Relaxed structures: P4/nmm NdOBr(001) on Pm-3m BaSnO3(100)

1 cell of NdOBr(001) on 1 of BaSnO3(100), with [010] along [010]; the film is strained by +1.9% and +1.9% in the plane and −3.1% along its normal. The learned potential PET-MAD placed the film on the substrate, for up to three pairs of terminations. DFT then relaxed up to 6 Å on each side of the interface, with the rest of the substrate held and the rest of the film rigid, and the same atoms of each slab alone.

The interface (5 Ba, 6 Br, 6 Nd, 21 O and 5 Sn atoms), relaxed in r2SCAN+rVV10:
43
Lattice="4.1233 0 0 0 4.1233 0 0 0 56" pbc="T T F"
O 2.059 2.06 7.256
Ba 0.001 4.122 7.38
O 0 2.06 9.316
Sn 2.061 2.059 9.295
O 2.062 4.122 9.317
O 2.061 2.062 11.366
Ba 4.121 4.12 11.395
O 2.062 0 13.429
O 0 2.062 13.429
Sn 2.062 2.062 13.429
Ba 0 0 15.491
O 2.062 2.062 15.491
O 2.062 0 17.552
O 0 2.062 17.552
Sn 2.062 2.062 17.552
Ba 0 0 19.614
O 2.062 2.062 19.614
O 2.062 0 21.674
O 0 2.062 21.675
Sn 2.062 2.062 21.666
O 2.062 2.062 23.724
Ba 0.001 0.001 23.783
Sn 2.062 2.062 25.739
O 2.062 0.001 25.797
O 0.001 2.063 25.799
Br 2.069 2.062 28.645
Nd 0.008 0 30.107
O 2.07 0 31.254
O 0.008 2.062 31.254
Nd 2.07 2.062 32.403
Br 0.008 0 33.874
Br 2.07 2.062 35.898
Nd 0.008 0 37.378
O 2.07 0.001 38.52
O 0.008 2.061 38.521
Nd 2.07 2.062 39.662
Br 0.008 0 41.142
Br 2.07 2.062 43.166
Nd 0.007 0.002 44.666
O 2.075 0.003 45.875
O 0.012 2.065 45.876
Nd 2.07 2.064 47.079
Br 0.006 0.004 48.678

The strained slab of P4/nmm NdOBr(001) alone (6 Br, 6 Nd and 6 O atoms), relaxed in r2SCAN+rVV10:
18
Lattice="4.1233 0 0 0 4.1233 0 0 0 33.6" pbc="T T F"
Br 2.069 2.064 6.79
Nd 0.008 0.002 8.381
O 2.07 0.002 9.521
O 0.008 2.064 9.521
Nd 2.069 2.064 10.669
Br 0.008 0.002 12.154
Br 2.07 2.064 14.178
Nd 0.008 0.002 15.658
O 2.07 0.003 16.8
O 0.008 2.063 16.8
Nd 2.07 2.064 17.942
Br 0.008 0.002 19.422
Br 2.07 2.064 21.446
Nd 0.007 0.003 22.946
O 2.075 0.004 24.155
O 0.011 2.066 24.156
Nd 2.069 2.065 25.359
Br 0.006 0.006 26.958

The interface (5 Ba, 6 Br, 6 Nd, 21 O and 5 Sn atoms), relaxed in r2SCAN+rVV10:
43
Lattice="4.1233 0 0 0 4.1233 0 0 0 56" pbc="T T F"
Sn 2.06 2.06 7.036
O 4.122 2.059 7.017
O 2.064 4.122 7.017
Ba 4.122 4.12 9.008
O 2.062 2.061 9.062
O 0.001 2.061 11.118
Sn 2.062 2.06 11.124
O 2.064 4.122 11.118
Ba 0 0 13.178
O 2.062 2.062 13.178
O 2.062 0 15.24
O 0 2.062 15.24
Sn 2.062 2.062 15.24
Ba 0 0 17.302
O 2.062 2.062 17.302
O 2.062 0 19.363
O 0 2.062 19.363
Sn 2.062 2.062 19.363
Ba 0 0 21.403
O 2.062 2.061 21.421
O 0.001 2.061 23.463
Sn 2.062 2.061 23.501
O 2.062 4.123 23.463
Ba 0 4.122 25.39
O 2.064 2.061 25.543
Br 0.068 4.082 28.804
Nd 2.129 2.02 30.337
O 0.068 2.02 31.476
O 2.129 4.081 31.477
Nd 0.068 4.081 32.627
Br 2.129 2.019 34.097
Br 0.068 4.081 36.121
Nd 2.13 2.019 37.601
O 0.068 2.02 38.742
O 2.13 4.08 38.743
Nd 0.068 4.081 39.885
Br 2.129 2.019 41.365
Br 0.068 4.081 43.389
Nd 2.128 2.021 44.888
O 0.073 2.022 46.097
O 2.133 4.083 46.099
Nd 0.067 4.083 47.301
Br 2.127 2.023 48.901
